Relaxed crystal structures

GdRhBi (Pnma), relaxed in PBE:
{"group": "Pnma", "cell": {"a": 7.321, "b": 4.748, "c": 8.024}, "sites": [["Gd", "4c", 0.0124, 0.25, 0.6963], ["Rh", "4c", 0.2868, 0.25, 0.4216], ["Bi", "4c", 0.1831, 0.25, 0.0907]]}

GdAuBi (P63/mmc), relaxed in r2SCAN:
{"group": "P6_3/mmc", "cell": {"a": 4.654, "c": 16.993}, "sites": [["Gd", "2a", 0, 0, 0], ["Gd", "2b", 0, 0, 0.25], ["Au", "4f", "1/3", "2/3", 0.1681], ["Bi", "4f", "1/3", "2/3", 0.605]]}

GdRhBi (P63mc), relaxed in r2SCAN:
{"group": "P6_3mc", "cell": {"a": 4.653, "c": 7.456}, "sites": [["Gd", "2a", 0, 0, 0], ["Rh", "2b", "1/3", "2/3", 0.3315], ["Bi", "2b", "1/3", "2/3", 0.7303]]}

Gd6MnBi2 (P-62m), relaxed in r2SCAN:
{"group": "P-62m", "cell": {"a": 8.356, "c": 4.451}, "sites": [["Gd", "3f", 0.4046, 0, 0], ["Gd", "3g", 0.7601, 0, 0.5], ["Mn", "1a", 0, 0, 0], ["Bi", "2d", "1/3", "2/3", 0.5]]}
